Relaxed surfaces of LiGa3As2Te2 (F-43m)

Miller indices refer to the conventional cell with roughly a = 11.8 Å. A slab's termination, or an adsorbate's site, needn't be the most stable one. Unless it was free, the lattice is the bulk crystal's, which may come from another functional.

A (110) slab (12 As, 18 Ga, 6 Li and 12 Te atoms), relaxed in r2SCAN+rVV10:
48
Lattice="8.3205 0 0 0 11.767 0 0 0 26.8705" pbc="T T F"
Te 4.16 9.963 6.774
As 0 10.478 7.124
Ga 1.882 9.139 7.824
Ga 6.438 9.139 7.824
Li 4.16 11.724 8.904
Te 2.057 1.538 9.136
Te 6.264 1.538 9.136
Li 4.16 5.737 9.22
As 2.171 7.301 9.352
As 6.149 7.301 9.352
Ga 0 11.673 9.369
Ga 0 6.404 9.775
Te 0 4.282 11.283
As 4.16 4.349 11.278
Ga 1.952 8.86 11.284
Ga 6.369 8.86 11.284
Te 4.16 10.373 11.277
Ga 2.321 2.75 11.442
Ga 6 2.75 11.442
As 0 10.306 11.421
Ga 4.16 0.28 13.435
As 2.003 1.387 13.435
As 6.318 1.387 13.435
Ga 4.16 5.464 13.435
Li 0 5.766 13.435
Te 2.117 7.286 13.435
Te 6.203 7.286 13.435
Li 0 11.713 13.435
Ga 2.321 2.75 15.429
Ga 6 2.75 15.429
As 0 10.306 15.449
Te 0 4.282 15.587
As 4.16 4.349 15.592
Ga 1.952 8.86 15.587
Ga 6.369 8.86 15.587
Te 4.16 10.373 15.593
Ga 0 6.404 17.095
As 2.171 7.301 17.518
As 6.149 7.301 17.518
Ga 0 11.673 17.501
Te 2.057 1.538 17.734
Te 6.264 1.538 17.734
Li 4.16 5.737 17.651
Li 4.16 11.724 17.967
Ga 1.882 9.139 19.046
Ga 6.438 9.139 19.046
As 0 10.478 19.747
Te 4.16 9.963 20.096

A (111) slab (8 As, 12 Ga, 4 Li and 8 Te atoms), relaxed in r2SCAN+rVV10 with the first 8 atoms held:
32
Lattice="8.3205 0 0 -4.1603 7.2058 0 0 0 27.6937" pbc="T T F"
Te 4.16 2.402 13.091
As 0 2.477 13.101
As -2.015 5.967 13.101
As 2.015 5.967 13.101
Ga 1.892 1.092 13.77
Ga 6.429 1.092 13.77
Ga 4.16 5.021 13.77
Li 0 4.804 13.924
Li 0 2.479 8.069
Te 0 7.083 9.49
Te -2.032 3.571 9.626
Te 2.032 3.571 9.626
As 4.16 7.203 9.556
Li 4.16 2.317 10.428
Ga -2.184 6.105 10.602
Ga 2.184 6.105 10.602
Ga 0 2.184 10.724
As 0 4.795 16.472
Te 2.034 1.169 16.553
Te 6.286 1.169 16.553
Te 4.16 4.848 16.554
Ga -1.947 3.673 17.469
Ga 1.947 3.673 17.469
Ga 0 7.044 17.465
Li 4.16 7.198 17.742
As 4.16 0.216 19.974
As 2.274 3.483 19.979
As 6.047 3.483 19.979
Ga 0 2.726 20.096
Ga -1.793 5.831 20.093
Ga 1.793 5.831 20.093
Te 4.16 7.198 20.47

A (100) slab (16 As, 24 Ga, 8 Li and 16 Te atoms), relaxed in r2SCAN+rVV10 with the first 24 atoms held:
64
Lattice="8.3205 0 0 0 16.641 0 0 0 25.7608" pbc="T T F"
Te 2.094 0 11.533
Te 6.227 0 11.533
Te 2.094 8.321 11.533
Te 6.227 8.321 11.533
As 2.145 4.16 11.588
As 6.175 4.16 11.588
As 2.145 12.481 11.588
As 6.175 12.481 11.588
Ga 0 4.16 12.747
Ga 0 12.481 12.747
Li 0 0 13.013
Li 4.16 4.16 13.013
Li 0 8.321 13.013
Li 4.16 12.481 13.013
Ga 4.16 0 13.28
Ga 4.16 8.321 13.28
As 4.16 2.145 14.438
As 4.16 6.175 14.438
As 4.16 10.466 14.438
As 4.16 14.496 14.438
Te 0 2.094 14.494
Te 0 6.227 14.494
Te 0 10.414 14.494
Te 0 14.547 14.494
Li 4.293 4.16 7.119
Li 4.84 12.481 7.115
Ga 7.517 12.48 7.826
Li 6.162 8.445 8.244
Li 6.161 16.517 8.243
Te 4.217 1.98 8.477
Ga 8.28 4.161 8.518
Te 4.218 6.341 8.477
As 8.28 10.258 8.518
Te 4.147 10.37 8.488
Te 4.146 14.591 8.489
As 8.278 14.702 8.518
As 0.028 1.857 8.555
As 0.029 6.464 8.556
Ga 1.914 10.609 10.012
Ga 6.327 10.641 10.041
Ga 6.326 14.32 10.041
Ga 1.912 14.353 10.012
Ga 2.038 2.21 10.1
Ga 6.34 2.26 10.103
Ga 2.039 6.111 10.1
Ga 6.341 6.061 10.103
Ga 2.262 2.041 15.994
Ga 6.058 2.046 15.995
Ga 2.263 6.279 15.994
Ga 6.058 6.275 15.995
Ga 2.258 10.358 15.992
Ga 6.063 10.36 15.992
Ga 2.258 14.604 15.992
Ga 6.063 14.602 15.992
As 1.858 0.003 17.46
As 6.463 0.004 17.458
As 1.858 8.317 17.46
As 6.463 8.317 17.458
Ga 4.161 0.003 17.589
Te 2.161 4.16 17.565
Te 6.161 4.16 17.571
Ga 4.161 8.319 17.589
Te 2.155 12.481 17.558
Te 6.169 12.481 17.56

A (100) slab (16 As, 24 Ga, 8 Li and 16 Te atoms), relaxed in r2SCAN+rVV10 with the first 24 atoms held:
64
Lattice="8.3205 0 0 0 16.641 0 0 0 25.7608" pbc="T T F"
Te 2.094 0 11.533
Te 6.227 0 11.533
Te 2.094 8.321 11.533
Te 6.227 8.321 11.533
As 2.145 4.16 11.588
As 6.175 4.16 11.588
As 2.145 12.481 11.588
As 6.175 12.481 11.588
Ga 0 4.16 12.747
Ga 0 12.481 12.747
Li 0 0 13.013
Li 4.16 4.16 13.013
Li 0 8.321 13.013
Li 4.16 12.481 13.013
Ga 4.16 0 13.28
Ga 4.16 8.321 13.28
As 4.16 2.145 14.438
As 4.16 6.175 14.438
As 4.16 10.466 14.438
As 4.16 14.496 14.438
Te 0 2.094 14.494
Te 0 6.227 14.494
Te 0 10.414 14.494
Te 0 14.547 14.494
Li 4.285 4.16 7.128
Li 4.814 12.481 7.08
Ga 7.446 12.48 7.701
Li 6.169 8.465 8.242
Li 6.168 16.496 8.241
Te 4.222 1.976 8.482
Ga 8.285 4.161 8.517
Te 4.223 6.344 8.482
As 8.27 10.278 8.509
Te 4.139 10.38 8.498
Te 4.138 14.581 8.498
As 8.269 14.682 8.509
As 0.03 1.856 8.557
As 0.031 6.466 8.557
Ga 1.894 10.617 10
Ga 6.335 10.655 10.027
Ga 1.893 14.345 10
Ga 6.334 14.306 10.027
Ga 2.04 2.208 10.099
Ga 6.343 2.258 10.104
Ga 2.041 6.113 10.1
Ga 6.344 6.063 10.105
Ga 2.263 2.036 15.989
Ga 6.057 2.04 15.99
Ga 2.263 6.285 15.989
Ga 6.057 6.281 15.99
Ga 2.26 10.343 15.985
Ga 6.061 10.344 15.985
Ga 2.26 14.619 15.985
Ga 6.061 14.617 15.985
As 1.858 0.005 17.465
As 6.464 0.006 17.464
As 1.857 8.315 17.465
As 6.464 8.315 17.464
Ga 4.161 0.008 17.595
Te 2.199 4.16 17.565
Te 6.124 4.16 17.57
Ga 4.161 8.314 17.595
Te 2.219 12.481 17.553
Te 6.106 12.481 17.554

A (100) slab (8 As, 12 Ga, 4 Li and 8 Te atoms), relaxed in r2SCAN+rVV10 with the first 12 atoms held:
32
Lattice="8.3205 0 0 0 8.3205 0 0 0 26.027" pbc="T T F"
Te 2.067 4.16 11.533
Te 6.254 4.16 11.533
As 2.015 0 11.588
As 6.305 0 11.588
Ga 4.16 0 12.747
Li 0 0 13.013
Li 4.16 4.16 13.013
Ga 0 4.16 13.28
As 0 2.015 14.438
As 0 6.305 14.438
Te 4.16 2.067 14.494
Te 4.16 6.254 14.494
Li 0 0 7.235
Ga 4.16 0 8.522
Te 0 2.24 8.494
Te 0 6.081 8.494
As 4.16 2.299 8.562
As 4.16 6.022 8.562
Ga 2.129 1.907 10.052
Ga 6.192 1.907 10.052
Ga 2.129 6.413 10.052
Ga 6.192 6.413 10.052
Ga 1.903 1.985 15.972
Ga 6.418 1.985 15.972
Ga 1.903 6.335 15.972
Ga 6.418 6.335 15.972
As 2.254 4.16 17.314
As 6.067 4.16 17.314
Te 2.059 0 17.633
Te 6.262 0 17.633
Ga 0 4.16 17.682
Li 4.16 4.16 18.925
